Relaxed structures: Pbcn W2C(010) on F-43m BeS(110)

2 cells of W2C(010) on 3 of BeS(110), with [100] along [001]; the film is strained by +3.4% and −0.7% in the plane and −1.6% along its normal. The learned potential PET-MAD placed the film on the substrate, for up to three pairs of terminations. DFT then relaxed up to 6 Å on each side of the interface, with the rest of the substrate held and the rest of the film rigid, and the same atoms of each slab alone.

The interface (33 Be, 16 C, 33 S and 32 W atoms), relaxed in r2SCAN+rVV10:
114
Lattice="0 4.8647 0 -10.3196 0 0 0 0 43.2" pbc="T T F"
S -8.602 3.59 6.78
S -5.162 3.59 6.78
S -1.722 3.59 6.78
Be -6.882 4.526 7.272
Be -3.442 4.526 7.272
Be -0.002 4.526 7.272
Be -8.598 2.434 8.53
Be -5.158 2.434 8.53
Be -1.718 2.434 8.53
S -10.318 1.22 8.588
S -6.878 1.22 8.588
S -3.438 1.22 8.588
S -8.599 3.641 10.286
S -5.159 3.641 10.286
S -1.72 3.641 10.286
Be -6.879 4.861 10.317
Be -3.439 4.861 10.317
Be 0.001 4.861 10.317
S -6.88 1.216 12.01
S -3.44 1.216 12.01
S 0 1.216 12.01
Be -8.6 2.432 12.01
Be -5.16 2.432 12.01
Be -1.72 2.432 12.01
Be -6.88 0 13.73
Be -3.44 0 13.73
Be 0 0 13.73
S -8.6 3.648 13.73
S -5.16 3.648 13.73
S -1.72 3.648 13.73
S -6.88 1.216 15.45
S -3.44 1.216 15.45
S 0 1.216 15.45
Be -8.6 2.432 15.45
Be -5.16 2.432 15.45
Be -1.72 2.432 15.45
Be -6.88 0 17.17
Be -3.44 0 17.17
Be 0 0 17.17
S -8.6 3.648 17.17
S -5.16 3.648 17.17
S -1.72 3.648 17.17
S -6.88 1.216 18.89
S -3.44 1.216 18.89
S 0 1.216 18.89
Be -8.6 2.432 18.89
Be -5.16 2.432 18.89
Be -1.72 2.432 18.89
Be -6.867 0.006 20.631
Be -3.449 0.01 20.639
S -8.586 3.677 20.553
S -1.732 3.651 20.584
Be -0.008 4.845 20.562
S -5.165 3.639 20.663
S -10.29 1.231 22.208
Be -8.602 2.434 22.191
Be -1.691 2.394 22.263
S -6.904 1.214 22.392
S -3.434 1.234 22.374
Be -5.161 2.434 22.421
Be -10.215 0.081 23.916
S -8.711 3.484 23.942
S -1.576 3.733 23.856
Be -7.638 0.351 24.146
Be -3.204 0.112 24.185
S -4.899 3.573 24.233
C -7.746 0.874 25.812
C -2.76 0.923 25.8
W -9.334 2.109 26.015
W -1.182 4.503 26.115
W -4.312 2.183 26.159
W -6.195 4.454 26.159
C -0.099 0.906 27.325
C -5.267 0.882 27.428
W -6.981 2.165 27.392
W -1.827 2.172 27.357
W -8.713 4.48 27.39
W -3.541 4.492 27.465
W -9.584 2.05 28.923
C -7.852 3.318 28.924
C -2.659 3.298 28.936
W -0.93 4.586 28.937
W -4.392 2.03 28.995
W -6.123 4.597 28.995
W -7.007 2.069 30.422
W -1.827 2.069 30.43
C -5.269 3.308 30.405
C -0.101 3.312 30.398
W -8.699 4.563 30.419
W -3.525 4.553 30.429
C -7.843 0.881 31.948
C -2.683 0.881 31.948
W -9.565 2.14 31.939
W -4.405 2.14 31.939
W -6.121 4.487 31.935
W -0.961 4.487 31.935
C -5.262 0.879 33.396
C -0.102 0.879 33.396
W -6.991 2.144 33.391
W -1.831 2.144 33.391
W -8.694 4.478 33.389
W -3.534 4.478 33.389
W -9.525 1.991 34.972
W -4.365 1.991 34.972
C -7.84 3.313 34.959
C -2.68 3.313 34.959
W -6.153 4.629 34.969
W -0.993 4.629 34.969
W -6.803 2.015 36.153
W -1.644 2.015 36.153
W -8.873 4.608 36.156
W -3.713 4.608 36.156
C -5.262 3.314 36.48
C -0.102 3.314 36.48

The strained slab of Pbcn W2C(010) alone (16 C and 32 W atoms), relaxed in r2SCAN+rVV10:
48
Lattice="0 4.8647 0 -10.3196 0 0 0 0 24" pbc="T T F"
C -7.833 0.895 6.686
C -2.673 0.895 6.686
W -9.38 2.193 7.018
W -4.22 2.193 7.018
W -6.286 4.462 7.018
W -1.126 4.462 7.018
C -5.253 0.895 8.186
C -0.093 0.895 8.186
W -6.947 2.207 8.181
W -1.788 2.207 8.181
W -8.719 4.449 8.181
W -3.559 4.449 8.181
C -7.833 3.328 9.745
C -2.673 3.328 9.745
W -9.572 2.037 9.784
W -4.412 2.037 9.784
W -6.094 4.619 9.784
W -0.935 4.619 9.784
W -6.99 2.083 11.241
W -1.83 2.083 11.241
C -5.253 3.327 11.218
C -0.093 3.327 11.218
W -8.676 4.573 11.241
W -3.517 4.573 11.241
C -7.834 0.897 12.77
C -2.674 0.897 12.77
W -9.555 2.155 12.761
W -4.396 2.155 12.761
W -6.112 4.502 12.757
W -0.952 4.502 12.757
C -5.252 0.894 14.218
C -0.092 0.894 14.218
W -6.982 2.159 14.213
W -1.822 2.159 14.213
W -8.685 4.494 14.211
W -3.525 4.494 14.211
W -9.516 2.007 15.794
W -4.356 2.007 15.794
C -7.83 3.329 15.781
C -2.671 3.329 15.781
W -6.144 4.645 15.791
W -0.984 4.645 15.791
W -6.794 2.03 16.975
W -1.634 2.03 16.975
W -8.864 4.623 16.978
W -3.704 4.623 16.978
C -5.253 3.329 17.302
C -0.093 3.329 17.302

The interface (33 Be, 16 C, 33 S and 32 W atoms), relaxed in r2SCAN+rVV10:
114
Lattice="0 4.8647 0 -10.3196 0 0 0 0 43.2" pbc="T T F"
S -8.602 3.59 6.769
S -5.162 3.59 6.769
S -1.722 3.59 6.769
Be -6.882 4.526 7.26
Be -3.442 4.526 7.26
Be -0.002 4.526 7.26
Be -8.598 2.434 8.519
Be -5.158 2.434 8.519
Be -1.718 2.434 8.519
S -10.318 1.22 8.577
S -6.878 1.22 8.577
S -3.438 1.22 8.577
S -8.599 3.641 10.275
S -5.159 3.641 10.275
S -1.72 3.641 10.275
Be -6.879 4.861 10.305
Be -3.439 4.861 10.305
Be 0.001 4.861 10.305
S -6.88 1.216 11.998
S -3.44 1.216 11.998
S 0 1.216 11.998
Be -8.6 2.432 11.998
Be -5.16 2.432 11.998
Be -1.72 2.432 11.998
Be -6.88 0 13.718
Be -3.44 0 13.718
Be 0 0 13.718
S -8.6 3.648 13.718
S -5.16 3.648 13.718
S -1.72 3.648 13.718
S -6.88 1.216 15.438
S -3.44 1.216 15.438
S 0 1.216 15.438
Be -8.6 2.432 15.438
Be -5.16 2.432 15.438
Be -1.72 2.432 15.438
Be -6.88 0 17.158
Be -3.44 0 17.158
Be 0 0 17.158
S -8.6 3.648 17.158
S -5.16 3.648 17.158
S -1.72 3.648 17.158
S -6.88 1.216 18.878
S -3.44 1.216 18.878
S 0 1.216 18.878
Be -8.6 2.432 18.878
Be -5.16 2.432 18.878
Be -1.72 2.432 18.878
S -8.607 3.677 20.541
Be -6.865 4.845 20.543
Be -3.431 0.009 20.628
Be -0.004 0.001 20.612
S -1.712 3.636 20.645
S -5.143 3.651 20.581
S -6.898 1.241 22.177
Be -8.599 2.433 22.181
Be -5.175 2.415 22.276
S -10.281 1.195 22.365
S -3.443 1.227 22.369
Be -1.707 2.41 22.379
Be -7.009 0.068 23.843
S -5.289 3.747 23.913
S -8.491 3.447 23.953
Be -9.529 0.346 24.138
Be -3.639 0.138 24.215
S -1.967 3.518 24.205
C -9.454 0.932 25.791
C -4.127 0.937 25.816
W -7.697 1.931 25.922
W -2.452 1.995 26.045
W -0.86 4.782 26.027
W -5.882 4.762 26.052
C -6.793 3.332 27.291
W -5.056 2.119 27.426
C -1.625 3.374 27.413
W -8.492 4.613 27.433
W -10.23 2.13 27.458
W -3.348 4.603 27.54
W -7.65 2.091 28.828
W -2.493 2.108 28.916
C -4.218 3.335 28.942
C -9.344 3.361 28.91
W -5.921 4.58 28.899
W -0.749 4.608 28.899
C -6.796 0.928 30.425
C -1.619 0.926 30.447
W -5.094 2.148 30.402
W -10.229 2.169 30.408
W -8.494 4.56 30.393
W -3.342 4.557 30.412
C -9.367 0.926 31.88
C -4.207 0.926 31.88
W -7.654 2.18 31.912
W -2.494 2.18 31.912
W -5.919 4.535 31.914
W -0.759 4.535 31.914
W -10.229 2.115 33.396
W -5.069 2.115 33.396
C -6.788 3.359 33.411
C -1.628 3.359 33.411
W -8.508 4.599 33.398
W -3.348 4.599 33.398
W -7.663 2.13 34.899
W -2.503 2.13 34.899
C -9.368 3.356 34.918
C -4.208 3.356 34.918
W -5.91 4.585 34.899
W -0.75 4.585 34.899
W -10.263 1.928 36.198
W -5.103 1.928 36.198
W -8.467 4.788 36.197
W -3.307 4.788 36.197
C -6.787 0.927 36.496
C -1.627 0.927 36.496

The strained slab of Pbcn W2C(010) alone (16 C and 32 W atoms), relaxed in r2SCAN+rVV10:
48
Lattice="0 4.8647 0 -10.3196 0 0 0 0 24" pbc="T T F"
C -9.367 0.926 6.625
C -4.208 0.926 6.625
W -7.653 1.878 6.912
W -2.494 1.878 6.912
W -5.922 4.838 6.911
W -0.762 4.838 6.911
C -6.787 3.359 8.172
C -1.628 3.359 8.172
W -10.255 2.107 8.277
W -5.096 2.107 8.277
W -8.48 4.609 8.277
W -3.32 4.609 8.277
W -7.659 2.132 9.736
W -2.5 2.132 9.736
C -9.368 3.358 9.741
C -4.208 3.358 9.741
W -5.916 4.584 9.736
W -0.756 4.584 9.736
W -10.236 2.153 11.234
W -5.076 2.153 11.234
W -8.5 4.564 11.235
W -3.34 4.564 11.235
C -6.788 0.925 11.273
C -1.628 0.925 11.273
C -9.368 0.926 12.717
C -4.208 0.926 12.717
W -7.655 2.181 12.748
W -2.495 2.181 12.748
W -5.92 4.536 12.75
W -0.76 4.536 12.75
W -10.23 2.115 14.232
W -5.07 2.115 14.232
C -6.789 3.359 14.247
C -1.629 3.359 14.247
W -8.509 4.599 14.234
W -3.349 4.599 14.234
W -7.664 2.13 15.735
W -2.504 2.13 15.735
W -5.911 4.586 15.735
W -0.751 4.586 15.735
C -9.369 3.357 15.754
C -4.209 3.357 15.754
W -10.264 1.929 17.034
W -5.104 1.929 17.034
W -8.468 4.788 17.033
W -3.308 4.788 17.033
C -6.788 0.927 17.333
C -1.628 0.927 17.333
